Relaxed structures: Pnma SnS(100) on Fm-3m CaF2(111)

3 cells of SnS(100) on 4 of CaF2(111), with [010] along [10-1]; the film is strained by +0.1% and −3.1% in the plane and +1.2% along its normal. The learned potential PET-MAD placed the film on the substrate, for up to three pairs of terminations. DFT then relaxed up to 6 Å on each side of the interface, with the rest of the substrate held and the rest of the film rigid, and the same atoms of each slab alone.

The interface (24 Ca, 48 F, 24 S and 24 Sn atoms), relaxed in r2SCAN+rVV10:
120
Lattice="3.8374 0 0 0 13.293 0 0 0 53.76" pbc="T T F"
F 0.004 0.002 6.912
F 1.923 3.325 6.912
F 0.004 6.649 6.912
F 1.923 9.972 6.912
Ca 1.921 1.106 7.721
Ca 0.002 4.429 7.721
Ca 1.921 7.753 7.721
Ca 0.002 11.076 7.721
F 0.004 2.216 8.511
F 1.923 5.539 8.511
F 0.004 8.862 8.511
F 1.923 12.185 8.511
F 1.919 1.107 10.053
F 0 4.431 10.053
F 1.919 7.754 10.053
F 0 11.077 10.053
Ca 3.834 2.215 10.837
Ca 1.915 5.538 10.837
Ca 3.834 8.861 10.837
Ca 1.915 12.185 10.837
F 1.919 3.322 11.626
F 0 6.645 11.626
F 1.919 9.968 11.626
F 0 13.291 11.626
F 0 2.216 13.197
F 1.919 5.539 13.197
F 0 8.862 13.197
F 1.919 12.185 13.197
Ca 0 0 13.98
Ca 1.919 3.323 13.98
Ca 0 6.647 13.98
Ca 1.919 9.97 13.98
F 1.919 1.108 14.764
F 0 4.431 14.764
F 1.919 7.754 14.764
F 0 11.077 14.764
F 0 0 16.33
F 1.919 3.323 16.33
F 0 6.647 16.33
F 1.919 9.97 16.33
Ca 1.919 1.108 17.114
Ca 0 4.431 17.114
Ca 1.919 7.754 17.114
Ca 0 11.077 17.114
F 0 2.216 17.897
F 1.919 5.539 17.897
F 0 8.862 17.897
F 1.919 12.185 17.897
F 1.917 1.11 19.459
F 3.836 4.434 19.469
F 1.918 7.743 19.472
F 3.836 11.067 19.462
Ca 3.835 2.214 20.238
Ca 1.916 12.177 20.234
Ca 1.917 5.532 20.259
Ca 3.836 8.858 20.255
F 3.835 -0.001 21.003
F 1.916 3.322 21.035
F 1.917 9.958 21.034
F 3.836 6.638 21.055
F 1.915 12.169 22.549
F 3.832 2.206 22.568
F 1.916 5.521 22.62
F 3.835 8.865 22.596
Ca 3.832 13.282 23.33
Ca 1.913 3.271 23.376
Ca 3.835 6.653 23.38
Ca 1.915 9.986 23.384
F 1.912 1.07 24.099
F 3.833 11.108 24.142
F 3.834 4.373 24.166
F 1.917 7.761 24.161
Sn 3.764 0.203 26.893
Sn 3.759 4.811 26.971
Sn 3.755 9.097 26.99
S 1.838 3.002 27.185
S 1.846 11.743 27.293
S 1.835 7.363 27.442
S 3.764 0.722 29.425
S 3.763 9.589 29.545
S 3.763 5.094 29.617
Sn 1.845 2.497 29.775
Sn 1.845 11.349 29.89
Sn 1.842 6.857 29.997
Sn 3.76 3.545 32.587
Sn 3.76 7.976 32.587
Sn 3.76 12.407 32.587
S 1.838 0.862 32.943
S 1.838 5.293 32.943
S 1.838 9.724 32.943
S 3.755 3.075 35.194
S 3.755 7.506 35.194
S 3.755 11.937 35.194
Sn 1.837 1.326 35.549
Sn 1.837 5.757 35.549
Sn 1.837 10.188 35.549
Sn 3.752 0.251 38.237
Sn 3.752 4.682 38.237
Sn 3.752 9.113 38.237
S 1.836 2.936 38.596
S 1.836 7.368 38.596
S 1.836 11.799 38.596
S 3.757 0.725 40.839
S 3.757 5.156 40.839
S 3.757 9.587 40.839
Sn 1.837 2.472 41.2
Sn 1.837 6.903 41.2
Sn 1.837 11.334 41.2
Sn 3.753 3.493 43.923
Sn 3.753 7.924 43.923
Sn 3.753 12.355 43.923
S 1.833 0.821 44.282
S 1.833 5.252 44.282
S 1.833 9.683 44.282
S 3.755 3.025 46.483
S 3.755 7.456 46.483
S 3.755 11.887 46.483
Sn 1.836 1.259 46.858
Sn 1.836 5.69 46.858
Sn 1.836 10.121 46.858

The strained slab of Pnma SnS(100) alone (24 S and 24 Sn atoms), relaxed in r2SCAN+rVV10:
48
Lattice="3.8374 0 0 0 13.293 0 0 0 33.6" pbc="T T F"
Sn 3.753 0.263 6.839
Sn 3.753 4.694 6.839
Sn 3.753 9.125 6.839
S 1.834 2.935 7.223
S 1.834 7.366 7.223
S 1.834 11.797 7.223
S 3.755 0.709 9.406
S 3.755 5.14 9.406
S 3.755 9.571 9.406
Sn 1.836 2.468 9.791
Sn 1.836 6.899 9.791
Sn 1.836 11.33 9.791
Sn 3.758 3.502 12.494
Sn 3.758 7.934 12.494
Sn 3.758 12.364 12.494
S 1.836 0.819 12.851
S 1.836 5.25 12.851
S 1.836 9.681 12.851
S 3.754 3.033 15.101
S 3.754 7.464 15.101
S 3.754 11.895 15.101
Sn 1.836 1.283 15.457
Sn 1.836 5.714 15.457
Sn 1.836 10.145 15.457
Sn 3.751 0.209 18.144
Sn 3.751 4.64 18.144
Sn 3.751 9.071 18.144
S 1.835 2.894 18.504
S 1.835 7.325 18.504
S 1.835 11.756 18.504
S 3.755 0.683 20.746
S 3.755 5.114 20.746
S 3.755 9.545 20.746
Sn 1.836 2.43 21.107
Sn 1.836 6.861 21.107
Sn 1.836 11.292 21.107
Sn 3.752 3.45 23.831
Sn 3.752 7.881 23.831
Sn 3.752 12.312 23.831
S 1.832 0.778 24.189
S 1.832 5.209 24.189
S 1.832 9.64 24.189
S 3.754 2.983 26.391
S 3.754 7.414 26.391
S 3.754 11.845 26.391
Sn 1.835 1.216 26.766
Sn 1.835 5.647 26.766
Sn 1.835 10.078 26.766
